Relaxed structures: Cmcm SrSn(111) on F-43m SiGe(110)

1 cell of SrSn(111) on 2 of SiGe(110), with [1-10] along [1-1-2]; the film is strained by +4.0% and −2.1% in the plane and −0.4% along its normal. The learned potential PET-MAD placed the film on the substrate, for up to three pairs of terminations. DFT then relaxed up to 6 Å on each side of the interface, with the rest of the substrate held and the rest of the film rigid, and the same atoms of each slab alone.

The interface (24 Ge, 4 H, 24 Si, 8 Sn and 8 Sr atoms), relaxed in r2SCAN+rVV10:
68
Lattice="3.9106 5.5305 0 -3.9106 5.5305 0 0 0 50.4" pbc="T T F"
H -1.949 3.64 7.431
H 1.962 3.64 7.431
H 0.014 0.519 7.461
H 0.014 6.05 7.461
Si 0.007 1.399 8.669
Si 0.007 6.929 8.669
Ge -1.948 8.278 8.684
Ge 1.963 8.278 8.684
Si -1.95 4.153 10.603
Si 1.961 4.153 10.603
Ge -3.903 5.533 10.604
Ge 0.007 5.533 10.604
Si 0.003 1.384 12.556
Ge -1.952 2.767 12.558
Si 0.003 6.914 12.556
Ge -1.952 8.297 12.558
Ge 0 0 14.512
Si -1.955 4.148 14.512
Si 1.955 4.148 14.512
Ge 0 5.53 14.512
Si 0 1.383 16.467
Ge -1.955 2.765 16.467
Ge 1.955 2.765 16.467
Si 0 6.913 16.467
Ge 0 0 18.423
Si -1.955 4.148 18.423
Si 1.955 4.148 18.423
Ge 0 5.53 18.423
Si 0 1.383 20.378
Ge -1.955 2.765 20.378
Ge 1.955 2.765 20.378
Si 0 6.913 20.378
Ge 0 0 22.333
Si -1.955 4.148 22.333
Si 1.955 4.148 22.333
Ge 0 5.53 22.333
Si 0 1.383 24.289
Ge -1.955 2.765 24.289
Ge 1.955 2.765 24.289
Si 0 6.913 24.289
Si 1.962 4.175 26.233
Ge -0.016 5.526 26.247
Ge 0.009 0.019 26.252
Si -1.968 4.14 26.256
Si 0.018 1.398 28.218
Ge 1.956 2.78 28.169
Si -0.02 6.885 28.24
Ge 1.948 8.268 28.203
Si 2.033 4.247 30.084
Ge -0.142 5.442 30.166
Ge -3.822 5.647 30.221
Si -2.051 3.967 30.261
Sn -0.999 8.543 32.213
Sr 1.824 6.743 32.254
Sr -2.159 5.328 33.011
Sn 0.357 3.074 33.554
Sn 0.62 5.216 35.483
Sr -0.807 8.367 35.638
Sr -0.737 1.862 36.451
Sn -2.102 5.084 36.568
Sn -1.912 7.087 38.736
Sr 0.578 4.77 38.936
Sr 0.668 9.311 39.619
Sn -0.712 1.494 39.835
Sn -0.573 3.471 42.06
Sr -1.916 6.702 42.186
Sr 2.062 5.79 42.839
Sn 0.601 8.973 42.999

The strained slab of Cmcm SrSn(111) alone (8 Sn and 8 Sr atoms), relaxed in r2SCAN+rVV10:
16
Lattice="3.9106 5.5305 0 -3.9106 5.5305 0 0 0 24" pbc="T T F"
Sn -0.724 8.761 6.698
Sr 1.717 6.427 6.797
Sr -2.133 5.528 7.458
Sn 0.436 3.207 7.636
Sn 0.553 5.183 9.838
Sr -0.827 8.418 10.047
Sr -0.74 1.93 10.701
Sn -2.163 5.128 10.927
Sn -1.94 7.13 13.069
Sr 0.55 4.813 13.268
Sr 0.64 9.353 13.952
Sn -0.739 1.536 14.167
Sn -0.6 3.514 16.392
Sr -1.943 6.744 16.518
Sr 2.035 5.832 17.172
Sn 0.573 9.016 17.331
